Relaxed surfaces of ZnFe10Be (P4/mmm)

Miller indices refer to the conventional cell with roughly a = 2.8 Å, c = 17.0 Å. A slab's termination, or an adsorbate's site, needn't be the most stable one. Unless it was free, the lattice is the bulk crystal's, which may come from another functional.

A (001) slab (1 Be, 10 Fe and 1 Zn atoms, net moment 26.3 μB), relaxed in r2SCAN with the first 5 atoms held:
12
Lattice="2.8753 0 0 0 2.8753 0 0 0 29.3502" pbc="T T F"
Fe 1.438 1.438 12.654
Be 0 0 13.909
Fe 1.438 1.438 15.165
Fe 0 0 16.531
Fe 1.438 1.438 17.96
Fe 1.438 1.438 7.06
Fe 0 0 8.394
Fe 1.438 1.438 9.851
Fe 0 0 11.278
Fe 0 0 19.378
Fe 1.438 1.438 20.772
Zn 0 0 22.246
